Relaxed crystal structures

GaAl7Te16O44 (P1), relaxed in r2SCANh:
{"group": "P1", "cell": {"a": 10.185, "b": 10.196, "c": 10.791, "alpha": 70.69, "beta": 70.75, "gamma": 94.64}, "sites": [["Ga", "1a", 0.781, 0.786, 0.614], ["Al", "1a", 0.7133, 0.7135, 0.3846], ["Al", "1a", 0.7144, 0.2194, 0.8864], ["Al", "1a", 0.7858, 0.2813, 0.1134], ["Al", "1a", 0.2785, 0.2851, 0.6139], ["Al", "1a", 0.2172, 0.2151, 0.3849], ["Al", "1a", 0.2165, 0.7171, 0.8856], ["Al", "1a", 0.2859, 0.7838, 0.1136], ["Te", "1a", 0.5617, 0.215, 0.4107], ["Te", "1a", 0.9356, 0.2866, 0.5879], ["Te", "1a", 0.3164, 0.4488, 0.0795], ["Te", "1a", 0.2142, 0.0628, 0.9101], ["Te", "1a", 0.9482, 0.087, 0.3211], ["Te", "1a", 0.5484, 0.4129, 0.6805], ["Te", "1a", 0.9148, 0.552, 0.1771], ["Te", "1a", 0.5865, 0.948, 0.8252], ["Te", "1a", 0.0527, 0.6864, 0.4153], ["Te", "1a", 0.4445, 0.8161, 0.5791], ["Te", "1a", 0.8141, 0.9473, 0.0794], ["Te", "1a", 0.7147, 0.5618, 0.9126], ["Te", "1a", 0.4444, 0.5838, 0.3236], ["Te", "1a", 0.0536, 0.9139, 0.6782], ["Te", "1a", 0.4137, 0.0512, 0.1804], ["Te", "1a", 0.0864, 0.4479, 0.8208], ["O", "1a", 0.0144, 0.0154, 0.019], ["O", "1a", 0.5161, 0.0156, 0.5202], ["O", "1a", 0.5877, 0.2107, 0.2343], ["O", "1a", 0.9116, 0.2901, 0.7641], ["O", "1a", 0.2815, 0.4123, 0.2675], ["O", "1a", 0.2096, 0.0873, 0.734], ["O", "1a", 0.2386, 0.8724, 0.9496], ["O", "1a", 0.2697, 0.6302, 0.0461], ["O", "1a", 0.1263, 0.2635, 0.5482], ["O", "1a", 0.3703, 0.2364, 0.4509], ["O", "1a", 0.6941, 0.8151, 0.7905], ["O", "1a", 0.8061, 0.6816, 0.2191], ["O", "1a", 0.6799, 0.3057, 0.7201], ["O", "1a", 0.8177, 0.1945, 0.2798], ["O", "1a", 0.8375, 0.988, 0.5131], ["O", "1a", 0.6573, 0.5178, 0.4903], ["O", "1a", 0.5189, 0.1637, 0.9907], ["O", "1a", 0.9814, 0.3386, 0.0111], ["O", "1a", 0.7712, 0.4515, 0.1473], ["O", "1a", 0.7299, 0.0519, 0.8504], ["O", "1a", 0.0491, 0.2286, 0.3503], ["O", "1a", 0.4481, 0.2708, 0.6492], ["O", "1a", 0.5159, 0.5182, 0.0238], ["O", "1a", -0.0173, 0.4862, 0.4796], ["O", "1a", 0.0881, 0.7166, 0.228], ["O", "1a", 0.414, 0.7809, 0.7663], ["O", "1a", 0.7804, 0.9113, 0.2671], ["O", "1a", 0.707, 0.5823, 0.7381], ["O", "1a", 0.7338, 0.3699, 0.9533], ["O", "1a", 0.7688, 0.1292, 0.0467], ["O", "1a", 0.6252, 0.7672, 0.544], ["O", "1a", 0.8705, 0.7314, 0.447], ["O", "1a", 0.1919, 0.3152, 0.782], ["O", "1a", 0.309, 0.1844, 0.2191], ["O", "1a", 0.1873, 0.8112, 0.7189], ["O", "1a", 0.3129, 0.6898, 0.2813], ["O", "1a", 0.3296, 0.4812, 0.5137], ["O", "1a", 0.1655, 0.0182, 0.4881], ["O", "1a", 0.0196, 0.6669, 0.9877], ["O", "1a", 0.4825, 0.84, 0.016], ["O", "1a", 0.2711, 0.9522, 0.1496], ["O", "1a", 0.2269, 0.5484, 0.8517], ["O", "1a", 0.545, 0.7271, 0.3504], ["O", "1a", 0.9562, 0.7673, 0.6506]]}

YAl7Te16O44 (P1), relaxed in r2SCANh:
{"group": "P1", "cell": {"a": 10.207, "b": 10.306, "c": 11.035, "alpha": 70.01, "beta": 70.07, "gamma": 93.84}, "sites": [["Y", "1a", 0.759, 0.7834, 0.6224], ["Al", "1a", 0.7094, 0.7062, 0.3753], ["Al", "1a", 0.7147, 0.2286, 0.8877], ["Al", "1a", 0.7909, 0.2828, 0.1127], ["Al", "1a", 0.2778, 0.2824, 0.6142], ["Al", "1a", 0.2148, 0.2132, 0.3885], ["Al", "1a", 0.2285, 0.7193, 0.8841], ["Al", "1a", 0.2879, 0.7855, 0.1143], ["Te", "1a", 0.5467, 0.1752, 0.4204], ["Te", "1a", 0.9348, 0.2871, 0.592], ["Te", "1a", 0.3323, 0.4527, 0.0818], ["Te", "1a", 0.2186, 0.0627, 0.9079], ["Te", "1a", 0.9491, 0.0963, 0.3246], ["Te", "1a", 0.546, 0.41, 0.6704], ["Te", "1a", 0.9191, 0.5523, 0.1715], ["Te", "1a", 0.5893, 0.9563, 0.8401], ["Te", "1a", 0.0506, 0.6805, 0.4065], ["Te", "1a", 0.4184, 0.7814, 0.5836], ["Te", "1a", 0.8202, 0.9524, 0.0786], ["Te", "1a", 0.7157, 0.5557, 0.9279], ["Te", "1a", 0.4419, 0.5767, 0.3222], ["Te", "1a", 0.0536, 0.9082, 0.6826], ["Te", "1a", 0.4112, 0.0499, 0.1789], ["Te", "1a", 0.0941, 0.4508, 0.8209], ["O", "1a", 0.0212, 0.0158, 0.0255], ["O", "1a", 0.4735, -0.0204, 0.471], ["O", "1a", 0.5914, 0.2175, 0.2335], ["O", "1a", 0.9112, 0.3034, 0.7598], ["O", "1a", 0.2778, 0.4093, 0.2702], ["O", "1a", 0.2057, 0.0872, 0.7385], ["O", "1a", 0.2487, 0.8738, 0.9467], ["O", "1a", 0.2877, 0.6352, 0.0388], ["O", "1a", 0.1259, 0.2627, 0.5507], ["O", "1a", 0.3676, 0.2292, 0.4534], ["O", "1a", 0.6973, 0.8238, 0.8159], ["O", "1a", 0.8084, 0.68, 0.2116], ["O", "1a", 0.6772, 0.309, 0.7215], ["O", "1a", 0.824, 0.2027, 0.2718], ["O", "1a", 0.8217, 1.0113, 0.5092], ["O", "1a", 0.6585, 0.5092, 0.4812], ["O", "1a", 0.5178, 0.1693, 0.9928], ["O", "1a", 0.9887, 0.3402, 0.0078], ["O", "1a", 0.7807, 0.4578, 0.1346], ["O", "1a", 0.7325, 0.0635, 0.856], ["O", "1a", 0.049, 0.2334, 0.3529], ["O", "1a", 0.4479, 0.2648, 0.6471], ["O", "1a", 0.5239, 0.5164, 0.0575], ["O", "1a", -0.0149, 0.4815, 0.4699], ["O", "1a", 0.0914, 0.7143, 0.2207], ["O", "1a", 0.4244, 0.7858, 0.7489], ["O", "1a", 0.7791, 0.9055, 0.2655], ["O", "1a", 0.6668, 0.5646, 0.7791], ["O", "1a", 0.7358, 0.3672, 0.9603], ["O", "1a", 0.7747, 0.1328, 0.0473], ["O", "1a", 0.6061, 0.7479, 0.5321], ["O", "1a", 0.8666, 0.7187, 0.4397], ["O", "1a", 0.1962, 0.3176, 0.7792], ["O", "1a", 0.3068, 0.1805, 0.2254], ["O", "1a", 0.1944, 0.8139, 0.7207], ["O", "1a", 0.3084, 0.6822, 0.2811], ["O", "1a", 0.3299, 0.4766, 0.5122], ["O", "1a", 0.1567, 0.0187, 0.4944], ["O", "1a", 0.032, 0.6685, 0.9866], ["O", "1a", 0.483, 0.8507, 0.0282], ["O", "1a", 0.2673, 0.9529, 0.1513], ["O", "1a", 0.2359, 0.5508, 0.8485], ["O", "1a", 0.5438, 0.7224, 0.3384], ["O", "1a", 0.9647, 0.765, 0.6514]]}
